Relaxed surfaces of ZrSSe (P-3m1)

Miller indices refer to the conventional cell with roughly a = 3.7 Å, c = 12.5 Å. A slab's termination, or an adsorbate's site, needn't be the most stable one. Unless it was free, the lattice is the bulk crystal's, which may come from another functional.

A (0001) slab (2 S, 2 Se and 2 Zr atoms), relaxed in r2SCAN with the first 2 atoms held:
6
Lattice="3.7493 0 0 -1.8747 3.247 0 0 0 24.2602" pbc="T T F"
Se 0 2.165 10.677
S 1.875 1.082 13.941
Se 1.875 1.082 7.503
Zr 0 0 9.09
Zr 0 0 15.35
S 0 2.165 16.758

A (10-16) slab (12 S, 12 Se and 12 Zr atoms), relaxed in r2SCAN:
36
Lattice="3.7493 0 0 0 23.1605 0 0 0 27.6219" pbc="T T F"
Se 0 1.34 7.58
S 1.875 12.696 8.035
Zr 1.875 0.56 9.146
Se 1.875 21.132 9.136
S 0 9.548 9.499
Zr 0 12.001 9.451
Se 0 18.453 10.982
Zr 0 21.174 11.133
Se 0 0.665 11.154
S 1.875 6.922 11.202
Zr 1.875 9.517 11.349
S 1.875 12.018 11.337
Se 1.875 15.671 12.793
S 0 4.192 12.89
Zr 0 6.742 12.946
Zr 1.875 18.365 12.893
Se 1.875 21.072 13.027
S 0 9.326 13.078
S 1.875 1.488 14.544
Se 0 12.903 14.595
Zr 1.875 4.072 14.676
S 1.875 6.622 14.732
Zr 0 15.61 14.729
Se 0 18.304 14.829
Zr 0 1.297 16.272
S 0 21.957 16.285
S 0 3.892 16.42
Se 1.875 10.149 16.468
Zr 1.875 12.8 16.489
Se 1.875 15.521 16.64
S 1.875 1.266 18.123
Zr 1.875 21.974 18.171
Zr 0 10.254 18.476
Se 0 12.842 18.485
S 0 21.279 19.587
Se 1.875 9.475 20.042

A (10-14) slab (10 S, 10 Se and 10 Zr atoms), relaxed in r2SCAN:
30
Lattice="3.7493 0 0 0 18.043 0 0 0 27.8047" pbc="T T F"
Se 0 2.328 7.503
S 0 11.214 7.907
Zr 1.875 1.866 9.189
Zr 1.875 10.813 9.431
Se 1.875 17.366 9.678
S 1.875 8.415 9.958
Se 0 2.354 11.139
S 0 11.196 11.278
Zr 0 17.791 11.629
Zr 0 8.744 11.777
Se 0 15.092 12
S 0 6.178 12.144
Se 1.875 0.013 13.508
S 1.875 8.903 13.513
Zr 1.875 6.356 13.902
Zr 1.875 15.378 13.902
S 1.875 3.81 14.292
Se 1.875 12.7 14.296
S 0 6.535 15.661
Se 0 15.663 15.804
Zr 0 3.969 16.028
Zr 0 12.965 16.176
S 0 1.516 16.527
Se 0 10.359 16.665
S 1.875 4.298 17.847
Se 1.875 13.389 18.127
Zr 1.875 1.899 18.373
Zr 1.875 10.847 18.615
S 0 1.499 19.898
Se 0 10.385 20.301

A (01-14) slab (10 S, 10 Se and 10 Zr atoms), relaxed in r2SCAN:
30
Lattice="3.7493 0 0 0 18.043 0 0 0 24.7995" pbc="T T F"
Se 1.875 6.03 7.481
S 1.875 15.11 7.706
Se 1.875 2.393 7.761
S 1.875 11.741 7.982
Zr 0 4.121 8.087
Zr 0 13.308 8.236
Se 0 8.552 9.727
S 0 17.532 9.872
Zr 1.875 6.685 10.061
Zr 1.875 15.812 10.116
Se 0 4.755 10.584
S 0 14.015 10.577
S 1.875 1.747 12.139
Se 1.875 10.913 12.058
Zr 0 0 12.4
Zr 0 9.021 12.4
Se 1.875 7.13 12.741
S 1.875 16.296 12.66
S 0 4.028 14.223
Se 0 13.288 14.215
Zr 1.875 2.231 14.683
Zr 1.875 11.358 14.739
S 0 0.511 14.928
Se 0 9.491 15.073
Zr 0 4.735 16.563
Zr 0 13.921 16.713
S 1.875 6.302 16.818
Se 1.875 15.65 17.039
S 1.875 2.933 17.093
Se 1.875 12.012 17.319
